Relaxed surfaces of Ti2AlTc (Pmma)

Miller indices refer to the conventional cell with roughly a = 4.4 Å, b = 3.2 Å, c = 8.7 Å. A slab's termination, or an adsorbate's site, needn't be the most stable one. Unless it was free, the lattice is the bulk crystal's, which may come from another functional.

A (001) slab (2 Al, 2 Tc and 4 Ti atoms), relaxed in RPBE:
8
Lattice="3.2334 0 0 0 4.4465 0 0 0 21.276" pbc="T T F"
Ti 1.617 1.112 7.44
Al 0 3.335 7.364
Tc 0 1.112 9.447
Ti 1.617 3.335 9.669
Ti 1.617 1.112 11.607
Tc 0 3.335 11.829
Ti 1.617 3.335 13.836
Al 0 1.112 13.912

A (001) slab with Cl added as an adsorbate (8 Al, 1 Cl, 8 Tc and 16 Ti atoms), relaxed in RPBE with the first 16 atoms held:
33
Lattice="6.4668 4.4465 0 -6.4668 4.4465 0 0 0 21.276" pbc="T T F"
Al -3.233 3.335 6.114
Al 0 3.335 6.114
Al 3.233 3.335 6.114
Al 0 7.781 6.114
Ti -1.617 1.112 6.19
Ti 1.617 1.112 6.19
Ti -1.617 5.558 6.19
Ti 1.617 5.558 6.19
Tc 0 1.112 8.197
Tc -3.233 5.558 8.197
Tc 0 5.558 8.197
Tc 3.233 5.558 8.197
Ti -4.85 3.335 8.419
Ti -1.617 3.335 8.419
Ti 1.617 3.335 8.419
Ti 4.85 3.335 8.419
Ti -4.833 5.567 10.342
Ti 4.833 5.568 10.342
Ti -1.607 5.545 10.366
Ti 1.607 5.545 10.366
Tc 0 7.79 10.547
Tc -3.228 3.332 10.588
Tc 0 3.331 10.625
Tc 3.228 3.332 10.588
Al 0 1.045 12.537
Ti -4.852 3.336 12.588
Ti 4.851 3.336 12.588
Al -3.228 5.551 12.648
Al 0 5.637 12.595
Al 3.228 5.552 12.649
Ti -1.618 3.313 12.689
Ti 1.619 3.313 12.689
Cl 0 3.813 14.597

A (001) slab with Cl added as an adsorbate (8 Al, 1 Cl, 8 Tc and 16 Ti atoms), relaxed in RPBE with the first 16 atoms held:
33
Lattice="6.4668 4.4465 0 -6.4668 4.4465 0 0 0 21.276" pbc="T T F"
Al -3.233 3.335 6.114
Al 0 3.335 6.114
Al 3.233 3.335 6.114
Al 0 7.781 6.114
Ti -1.617 1.112 6.19
Ti 1.617 1.112 6.19
Ti -1.617 5.558 6.19
Ti 1.617 5.558 6.19
Tc 0 1.112 8.197
Tc -3.233 5.558 8.197
Tc 0 5.558 8.197
Tc 3.233 5.558 8.197
Ti -4.85 3.335 8.419
Ti -1.617 3.335 8.419
Ti 1.617 3.335 8.419
Ti 4.85 3.335 8.419
Ti 1.617 1.136 10.344
Ti 1.617 5.534 10.344
Ti -1.618 1.112 10.352
Ti -1.618 5.558 10.352
Tc -3.238 3.335 10.572
Tc -0.008 3.335 10.599
Tc 3.241 3.335 10.596
Tc 0.006 7.781 10.57
Al 0.015 1.103 12.593
Ti -4.85 3.335 12.585
Ti -1.604 3.335 12.596
Ti 4.835 3.335 12.596
Al -3.249 5.554 12.599
Al 0.015 5.567 12.593
Al 3.217 5.562 12.599
Ti 1.615 3.335 13.044
Cl 1.538 3.335 15.291

A (001) slab with OH added as an adsorbate (8 Al, 1 H, 1 O, 8 Tc and 16 Ti atoms), relaxed in RPBE with the first 16 atoms held:
34
Lattice="6.4668 4.4465 0 -6.4668 4.4465 0 0 0 21.276" pbc="T T F"
Al -3.233 3.335 6.114
Al 0 3.335 6.114
Al 3.233 3.335 6.114
Al 0 7.781 6.114
Ti -1.617 1.112 6.19
Ti 1.617 1.112 6.19
Ti -1.617 5.558 6.19
Ti 1.617 5.558 6.19
Tc 0 1.112 8.197
Tc -3.233 5.558 8.197
Tc 0 5.558 8.197
Tc 3.233 5.558 8.197
Ti -4.85 3.335 8.419
Ti -1.617 3.335 8.419
Ti 1.617 3.335 8.419
Ti 4.85 3.335 8.419
Ti 1.588 1.116 10.338
Ti -1.588 5.562 10.338
Ti 1.647 5.547 10.393
Ti 4.82 5.547 10.393
Tc -3.233 3.35 10.548
Tc 0.003 3.332 10.578
Tc 3.233 3.323 10.594
Tc -0.003 7.779 10.578
Al -3.233 5.502 12.533
Ti -1.609 3.336 12.576
Ti 1.609 7.782 12.576
Al -0.007 1.113 12.655
Ti 1.645 3.323 12.658
Ti 4.822 3.323 12.658
Al 0.007 5.559 12.655
Al 3.233 5.654 12.708
O 3.233 4.106 13.941
H 3.233 4.275 14.897

A (001) slab with OH added as an adsorbate (8 Al, 1 H, 1 O, 8 Tc and 16 Ti atoms), relaxed in RPBE with the first 16 atoms held:
34
Lattice="6.4668 4.4465 0 -6.4668 4.4465 0 0 0 21.276" pbc="T T F"
Al -3.233 3.335 6.114
Al 0 3.335 6.114
Al 3.233 3.335 6.114
Al 0 7.781 6.114
Ti -1.617 1.112 6.19
Ti 1.617 1.112 6.19
Ti -1.617 5.558 6.19
Ti 1.617 5.558 6.19
Tc 0 1.112 8.197
Tc -3.233 5.558 8.197
Tc 0 5.558 8.197
Tc 3.233 5.558 8.197
Ti -4.85 3.335 8.419
Ti -1.617 3.335 8.419
Ti 1.617 3.335 8.419
Ti 4.85 3.335 8.419
Ti 1.609 1.121 10.358
Ti 1.609 5.549 10.358
Ti 4.857 5.549 10.358
Ti -1.609 5.568 10.358
Tc -3.233 3.335 10.541
Tc 0.004 3.335 10.58
Tc 3.234 3.335 10.611
Tc -0.004 7.781 10.58
Al -3.233 5.437 12.548
Al 3.234 5.68 12.548
Ti -1.589 3.335 12.589
Ti 1.59 7.781 12.589
Al 0 1.112 12.677
Ti 1.649 3.335 12.695
Ti 4.819 3.335 12.695
Al 0 5.558 12.677
O 3.233 3.335 14.059
H 3.234 3.335 15.03

A (001) slab with OH added as an adsorbate (8 Al, 1 H, 1 O, 8 Tc and 16 Ti atoms), relaxed in RPBE with the first 16 atoms held:
34
Lattice="6.4668 4.4465 0 -6.4668 4.4465 0 0 0 21.276" pbc="T T F"
Al -3.233 3.335 6.114
Al 0 3.335 6.114
Al 3.233 3.335 6.114
Al 0 7.781 6.114
Ti -1.617 1.112 6.19
Ti 1.617 1.112 6.19
Ti -1.617 5.558 6.19
Ti 1.617 5.558 6.19
Tc 0 1.112 8.197
Tc -3.233 5.558 8.197
Tc 0 5.558 8.197
Tc 3.233 5.558 8.197
Ti -4.85 3.335 8.419
Ti -1.617 3.335 8.419
Ti 1.617 3.335 8.419
Ti 4.85 3.335 8.419
Ti 1.617 1.136 10.347
Ti 1.617 5.533 10.347
Ti -1.617 1.112 10.355
Ti -1.617 5.558 10.355
Tc -3.24 3.335 10.567
Tc -0.01 3.335 10.594
Tc 3.243 3.335 10.595
Tc 0.006 7.781 10.567
Al 0.014 1.106 12.604
Ti -4.85 3.335 12.58
Ti -1.605 3.335 12.587
Ti 4.84 3.335 12.587
Al -3.246 5.551 12.603
Al 0.014 5.564 12.604
Al 3.22 5.565 12.603
Ti 1.617 3.335 13.112
O 1.626 3.335 14.917
H 1.646 3.335 15.88
